Relaxed crystal structures

Hg3O2Cl2 (P21/c), relaxed in r2SCAN:
{"group": "P2_1/c", "cell": {"a": 6.317, "b": 6.943, "c": 6.906, "beta": 113.56}, "sites": [["Hg", "2a", 0, 0, 0], ["Hg", "4e", 0.4183, 0.1394, 0.7648], ["O", "4e", 0.3282, 0.1036, 0.0624], ["Cl", "4e", 0.2163, 0.6228, 0.9522]]}

Hg3S2Cl2 (Cmcm), relaxed in r2SCAN:
{"group": "Cmcm", "cell": {"a": 9.136, "b": 12.467, "c": 6.711}, "sites": [["Hg", "8e", 0.2585, 0, 0], ["Hg", "4c", 0, 0.1652, 0.25], ["S", "8g", 0.2612, 0.1388, 0.25], ["Cl", "4c", 0, 0.8947, 0.25], ["Cl", "4c", 0, 0.3902, 0.25]]}

Hg3S2Cl2 (C2/m), relaxed in r2SCAN:
{"group": "I2/m", "cell": {"a": 8.76, "b": 8.813, "c": 9.935, "beta": 85.96}, "sites": [["Hg", "4g", 0, 0.2823, 0], ["Hg", "4i", 0.2765, 0, 0.9579], ["Hg", "4e", 0.25, 0.25, 0.25], ["S", "8j", 0.2733, 0.2725, 1.0088], ["Cl", "4i", -0.0184, 0, 0.2002], ["Cl", "4i", 0.5007, 0, 0.2534]]}

Hg3S2Cl2 (C222), relaxed in r2SCAN:
{"group": "C222", "cell": {"a": 9.177, "b": 9.615, "c": 8.918}, "sites": [["Hg", "4e", 0.2911, 0, 0], ["Hg", "4i", 0, 0, 0.2744], ["Hg", "4k", 0.25, 0.25, 0.2967], ["S", "8l", 0.2618, 1.0019, 0.2674], ["Cl", "4g", 0, 0.2627, 0], ["Cl", "4h", 0, 0.2221, 0.5]]}

Hg3S2Cl2 (F222), relaxed in r2SCAN:
{"group": "F222", "cell": {"a": 9.693, "b": 8.894, "c": 18.483}, "sites": [["Hg", "8e", 0.2836, 0, 0], ["Hg", "8g", 0, 0, 0.1283], ["Hg", "8h", 0.25, 0.25, 0.1509], ["S", "16k", 0.2455, 0.9814, 0.1285], ["Cl", "8f", 0, 0.2694, 0], ["Cl", "8j", 0.0329, 0.25, 0.25]]}
